Relaxed structures from a DFT study of CH3F adsorbed on bare NiSi(010), in the setting Pnma, whose b is the shortest axis

They can include metastable forms and reference structures, such as a clean host or a free molecule. Learned potentials proposed many of the starting structures, and made any amorphous part.

A slab (CFH3Ni40Si40), relaxed in r2SCAN+rVV10 with the first 32 atoms held:
85
Lattice="10.1792 0 0 0 11.0949 0 0 0 24" pbc="T T F"
Si 4.181 0.468 5
Si 9.271 0.468 5
Si 1.636 2.305 5
Si 6.726 2.305 5
Ni 5.048 3.819 5
Ni 10.138 3.819 5
Ni 2.503 4.502 5
Ni 7.593 4.502 5
Si 4.181 6.016 5
Si 9.271 6.016 5
Si 1.636 7.853 5
Si 6.726 7.853 5
Ni 5.048 9.367 5
Ni 10.138 9.367 5
Ni 2.503 10.049 5
Ni 7.593 10.049 5
Ni 2.586 1.046 6.674
Ni 7.676 1.046 6.674
Ni 0.041 1.728 6.674
Ni 5.131 1.728 6.674
Si 3.453 3.242 6.674
Si 8.543 3.242 6.674
Si 0.908 5.079 6.674
Si 5.998 5.079 6.674
Ni 2.586 6.593 6.674
Ni 7.676 6.593 6.674
Ni 0.041 7.276 6.674
Ni 5.131 7.276 6.674
Si 3.453 8.79 6.674
Si 8.543 8.79 6.674
Si 0.908 10.627 6.674
Si 5.998 10.627 6.674
Si 4.184 5.865 8.207
Si 9.27 5.859 8.205
Si 1.639 8.008 8.208
Si 6.719 8.006 8.208
Ni 2.474 4.414 8.345
Si 4.161 0.564 8.418
Si 9.261 0.563 8.422
Si 1.622 2.211 8.42
Si 6.712 2.212 8.418
Ni 5.031 3.734 8.373
Ni 10.119 3.73 8.37
Ni 7.562 4.41 8.355
Ni 5.01 9.461 8.365
Ni 10.112 9.46 8.363
Ni 2.484 10.137 8.367
Ni 7.577 10.139 8.364
Ni 0.041 7.253 9.649
Ni 2.587 6.61 9.652
Ni 7.674 6.609 9.655
Ni 5.119 7.266 9.664
Si 0.892 5.147 9.924
Si 5.973 5.16 9.925
Si 8.514 8.71 9.915
Si 3.401 8.728 9.96
Ni 2.545 1.104 10.237
Ni 7.636 1.098 10.232
Ni 0.003 1.672 10.241
Ni 5.087 1.683 10.225
Si 3.474 3.327 10.162
Si 8.576 3.316 10.166
Si 0.974 10.532 10.187
Si 6.047 10.55 10.156
Ni 2.466 4.939 11.546
Ni 7.556 4.928 11.532
Ni 10.09 8.925 11.517
Ni 5.022 8.95 11.528
Si 4.146 0.013 11.589
Si 9.226 0.012 11.611
Si 1.592 2.754 11.645
Si 6.679 2.753 11.628
Ni 4.972 4.17 11.604
Ni 10.065 4.175 11.61
Si 4.28 6.397 11.614
Si 9.358 6.399 11.604
Si 1.705 7.429 11.594
Si 6.819 7.465 11.61
Ni 7.523 9.688 11.612
Ni 2.427 9.663 11.706
F 1.934 10.359 13.838
H 0.438 9.12 14.423
C 1.412 9.45 14.783
H 2.103 8.612 14.856
H 1.329 9.984 15.727

A slab (CFH3Ni40Si40), relaxed in r2SCAN+rVV10 with the first 32 atoms held:
85
Lattice="10.1792 0 0 0 11.0949 0 0 0 24" pbc="T T F"
Si 4.181 0.468 5
Si 9.271 0.468 5
Si 1.636 2.305 5
Si 6.726 2.305 5
Ni 5.048 3.819 5
Ni 10.138 3.819 5
Ni 2.503 4.502 5
Ni 7.593 4.502 5
Si 4.181 6.016 5
Si 9.271 6.016 5
Si 1.636 7.853 5
Si 6.726 7.853 5
Ni 5.048 9.367 5
Ni 10.138 9.367 5
Ni 2.503 10.049 5
Ni 7.593 10.049 5
Ni 2.586 1.046 6.674
Ni 7.676 1.046 6.674
Ni 0.041 1.728 6.674
Ni 5.131 1.728 6.674
Si 3.453 3.242 6.674
Si 8.543 3.242 6.674
Si 0.908 5.079 6.674
Si 5.998 5.079 6.674
Ni 2.586 6.593 6.674
Ni 7.676 6.593 6.674
Ni 0.041 7.276 6.674
Ni 5.131 7.276 6.674
Si 3.453 8.79 6.674
Si 8.543 8.79 6.674
Si 0.908 10.627 6.674
Si 5.998 10.627 6.674
Si 4.184 5.865 8.207
Si 9.27 5.86 8.205
Si 1.639 8.008 8.208
Si 6.72 8.006 8.208
Ni 2.474 4.414 8.346
Si 4.161 0.564 8.418
Si 9.261 0.563 8.422
Si 1.622 2.211 8.42
Si 6.712 2.212 8.418
Ni 5.03 3.734 8.373
Ni 10.119 3.73 8.371
Ni 7.562 4.41 8.355
Ni 5.011 9.461 8.364
Ni 10.112 9.46 8.363
Ni 2.484 10.137 8.365
Ni 7.577 10.138 8.366
Ni 2.587 6.61 9.651
Ni 7.674 6.609 9.656
Ni 0.041 7.253 9.65
Ni 5.119 7.266 9.665
Si 0.892 5.147 9.924
Si 5.972 5.159 9.926
Si 8.515 8.71 9.917
Si 3.402 8.727 9.957
Ni 2.546 1.104 10.238
Ni 7.635 1.098 10.233
Ni 0.003 1.673 10.24
Ni 5.087 1.683 10.225
Si 3.474 3.327 10.162
Si 8.575 3.316 10.166
Si 0.975 10.531 10.187
Si 6.043 10.551 10.155
Ni 2.466 4.938 11.546
Ni 7.556 4.928 11.533
Ni 10.091 8.926 11.521
Ni 5.021 8.951 11.529
Si 4.147 0.015 11.595
Si 9.226 0.011 11.609
Si 1.592 2.754 11.645
Si 6.679 2.753 11.63
Ni 4.972 4.171 11.605
Ni 10.065 4.174 11.609
Si 4.279 6.398 11.616
Si 9.358 6.398 11.604
Si 1.702 7.428 11.591
Si 6.819 7.467 11.609
Ni 7.521 9.69 11.611
Ni 2.43 9.662 11.701
F 1.978 10.247 13.867
H 1.75 8.427 14.732
H 3.42 9.078 14.685
C 2.37 9.314 14.851
H 2.212 9.784 15.819

A slab (CFH3Ni40Si40), relaxed in r2SCAN+rVV10 with the first 32 atoms held:
85
Lattice="10.1792 0 0 0 11.0949 0 0 0 24" pbc="T T F"
Si 4.181 0.468 5
Si 9.271 0.468 5
Si 1.636 2.305 5
Si 6.726 2.305 5
Ni 5.048 3.819 5
Ni 10.138 3.819 5
Ni 2.503 4.502 5
Ni 7.593 4.502 5
Si 4.181 6.016 5
Si 9.271 6.016 5
Si 1.636 7.853 5
Si 6.726 7.853 5
Ni 5.048 9.367 5
Ni 10.138 9.367 5
Ni 2.503 10.049 5
Ni 7.593 10.049 5
Ni 2.586 1.046 6.674
Ni 7.676 1.046 6.674
Ni 0.041 1.728 6.674
Ni 5.131 1.728 6.674
Si 3.453 3.242 6.674
Si 8.543 3.242 6.674
Si 0.908 5.079 6.674
Si 5.998 5.079 6.674
Ni 2.586 6.593 6.674
Ni 7.676 6.593 6.674
Ni 0.041 7.276 6.674
Ni 5.131 7.276 6.674
Si 3.453 8.79 6.674
Si 8.543 8.79 6.674
Si 0.908 10.627 6.674
Si 5.998 10.627 6.674
Si 4.18 5.858 8.203
Si 9.273 5.862 8.205
Si 1.63 8.008 8.207
Si 6.728 8.012 8.206
Ni 7.563 4.412 8.345
Si 4.172 0.563 8.421
Si 9.249 0.564 8.419
Si 1.622 2.211 8.417
Si 6.712 2.209 8.421
Ni 5.03 3.73 8.371
Ni 10.12 3.732 8.373
Ni 2.472 4.41 8.355
Ni 5.023 9.463 8.365
Ni 10.098 9.462 8.364
Ni 2.487 10.139 8.366
Ni 7.572 10.138 8.368
Ni 7.676 6.61 9.643
Ni 5.131 7.254 9.646
Ni 2.585 6.609 9.651
Ni 0.028 7.266 9.657
Si 5.982 5.149 9.922
Si 0.883 5.16 9.924
Si 3.427 8.711 9.916
Si 8.488 8.728 9.962
Ni 2.544 1.097 10.23
Ni 7.634 1.105 10.241
Ni 5.092 1.672 10.238
Ni 10.175 1.681 10.226
Si 3.485 3.314 10.166
Si 8.568 3.329 10.162
Si 0.952 10.549 10.157
Si 6.074 10.524 10.2
Ni 2.465 4.93 11.531
Ni 7.558 4.947 11.543
Ni 5.001 8.919 11.526
Ni 10.114 8.942 11.527
Si 4.133 0.008 11.605
Si 9.235 0.006 11.597
Si 1.588 2.753 11.629
Si 6.68 2.767 11.633
Ni 4.972 4.181 11.608
Ni 10.062 4.175 11.606
Si 4.266 6.404 11.602
Si 9.372 6.404 11.613
Si 6.793 7.415 11.593
Si 1.731 7.461 11.608
Ni 2.43 9.685 11.61
Ni 7.523 9.646 11.722
F 7.066 10.017 13.933
H 5.971 0.625 14.059
H 7.741 0.801 14.298
C 6.863 0.191 14.51
H 6.733 0.042 15.579

A slab (CFH3Ni40Si40), relaxed in rev-vdW-DF2 with the first 32 atoms held:
85
Lattice="10.2708 0 0 0 11.1947 0 0 0 24.216" pbc="T T F"
Si 4.219 0.472 5.045
Si 9.354 0.472 5.045
Si 1.651 2.326 5.045
Si 6.787 2.326 5.045
Ni 5.093 3.853 5.045
Ni 10.229 3.853 5.045
Ni 2.526 4.543 5.045
Ni 7.661 4.543 5.045
Si 4.219 6.07 5.045
Si 9.354 6.07 5.045
Si 1.651 7.924 5.045
Si 6.787 7.924 5.045
Ni 5.093 9.451 5.045
Ni 10.229 9.451 5.045
Ni 2.526 10.139 5.045
Ni 7.661 10.139 5.045
Ni 2.609 1.055 6.734
Ni 7.745 1.055 6.734
Ni 0.041 1.744 6.734
Ni 5.177 1.744 6.734
Si 3.484 3.271 6.734
Si 8.62 3.271 6.734
Si 0.916 5.125 6.734
Si 6.052 5.125 6.734
Ni 2.609 6.652 6.734
Ni 7.745 6.652 6.734
Ni 0.041 7.341 6.734
Ni 5.177 7.341 6.734
Si 3.484 8.869 6.734
Si 8.62 8.869 6.734
Si 0.916 10.723 6.734
Si 6.052 10.723 6.734
Si 4.192 0.478 8.416
Si 9.337 0.477 8.419
Si 1.631 2.317 8.421
Si 6.768 2.323 8.414
Ni 5.08 3.849 8.413
Ni 10.215 3.844 8.415
Ni 2.51 4.534 8.411
Ni 7.646 4.534 8.415
Si 9.334 6.05 8.394
Si 4.2 6.054 8.398
Si 1.634 7.943 8.397
Si 6.764 7.941 8.397
Ni 5.073 9.46 8.417
Ni 10.216 9.462 8.419
Ni 2.51 10.148 8.412
Ni 7.646 10.149 8.409
Ni 0.028 7.319 10.048
Ni 2.598 1.079 10.127
Ni 7.73 1.077 10.108
Ni 0.03 1.718 10.118
Ni 5.164 1.725 10.097
Si 3.498 3.281 10.114
Si 8.633 3.271 10.117
Si 0.925 5.135 10.092
Si 6.056 5.136 10.095
Ni 2.598 6.673 10.055
Ni 7.731 6.671 10.058
Ni 5.16 7.326 10.062
Si 3.479 8.869 10.111
Si 8.616 8.854 10.085
Si 0.946 10.713 10.128
Si 6.069 10.718 10.111
Ni 7.627 4.57 11.646
Ni 5.064 9.425 11.649
Ni 10.186 9.408 11.631
Si 4.237 0.362 11.722
Si 9.351 0.352 11.727
Si 1.655 2.449 11.736
Si 6.787 2.435 11.734
Ni 5.055 3.889 11.657
Ni 10.191 3.892 11.656
Ni 2.493 4.578 11.652
Si 4.233 6.034 11.74
Si 9.367 6.033 11.732
Si 1.653 7.942 11.738
Si 6.799 7.958 11.739
Ni 2.486 10.094 11.702
Ni 7.621 10.1 11.657
F 1.968 10.956 14.131
H 0.254 9.982 14.66
C 1.269 10.143 15.049
H 1.803 9.188 15.137
H 1.243 10.673 16.01

A slab (CFH3Ni40Si40), relaxed in vdW-DF2 with the first 32 atoms held:
85
Lattice="10.5823 0 0 0 11.5342 0 0 0 24.9504" pbc="T T F"
Si 4.347 0.486 5.198
Si 9.638 0.486 5.198
Si 1.701 2.396 5.198
Si 6.992 2.396 5.198
Ni 5.248 3.97 5.198
Ni 10.54 3.97 5.198
Ni 2.602 4.68 5.198
Ni 7.894 4.68 5.198
Si 4.347 6.254 5.198
Si 9.638 6.254 5.198
Si 1.701 8.164 5.198
Si 6.992 8.164 5.198
Ni 5.248 9.738 5.198
Ni 10.54 9.738 5.198
Ni 2.602 10.447 5.198
Ni 7.894 10.447 5.198
Ni 2.688 1.087 6.938
Ni 7.98 1.087 6.938
Ni 0.043 1.796 6.938
Ni 5.334 1.796 6.938
Si 3.59 3.37 6.938
Si 8.881 3.37 6.938
Si 0.944 5.28 6.938
Si 6.236 5.28 6.938
Ni 2.688 6.854 6.938
Ni 7.98 6.854 6.938
Ni 0.043 7.564 6.938
Ni 5.334 7.564 6.938
Si 3.59 9.138 6.938
Si 8.881 9.138 6.938
Si 0.944 11.048 6.938
Si 6.236 11.048 6.938
Si 4.305 0.468 8.646
Si 9.603 0.468 8.649
Si 6.958 2.418 8.645
Si 4.31 6.231 8.644
Si 9.601 6.228 8.641
Si 1.665 8.189 8.644
Si 6.954 8.188 8.644
Si 1.665 2.413 8.652
Ni 5.251 4 8.663
Ni 10.543 3.997 8.666
Ni 2.605 4.649 8.663
Ni 7.896 4.648 8.665
Ni 5.248 9.77 8.668
Ni 10.543 9.771 8.669
Ni 2.605 10.419 8.663
Ni 7.896 10.421 8.66
Ni 2.656 1.142 10.399
Ni 7.946 1.139 10.381
Ni 0.01 1.741 10.391
Ni 5.302 1.748 10.368
Si 3.616 3.335 10.398
Si 8.904 3.327 10.402
Si 0.966 5.324 10.394
Si 6.254 5.325 10.395
Ni 2.653 6.906 10.368
Ni 7.943 6.904 10.371
Ni 0.006 7.51 10.364
Ni 5.296 7.514 10.374
Si 3.603 9.098 10.405
Si 8.892 9.089 10.386
Si 0.978 11.085 10.409
Si 6.261 11.088 10.398
Ni 5.227 4.002 11.929
Ni 10.516 4.004 11.927
Ni 2.583 4.667 11.927
Ni 7.871 4.661 11.924
Ni 10.509 9.743 11.907
Ni 5.23 9.757 11.926
Ni 7.869 10.411 11.929
Ni 2.582 10.409 11.954
Si 4.343 0.364 12.051
Si 9.615 0.353 12.059
Si 1.685 2.533 12.063
Si 6.975 2.52 12.067
Si 4.333 6.146 12.072
Si 9.621 6.144 12.064
Si 1.679 8.262 12.068
Si 6.976 8.27 12.071
F 1.942 11.456 14.574
H 0.225 10.518 15.188
H 1.759 9.656 15.537
C 1.256 10.621 15.522
H 1.312 11.116 16.489
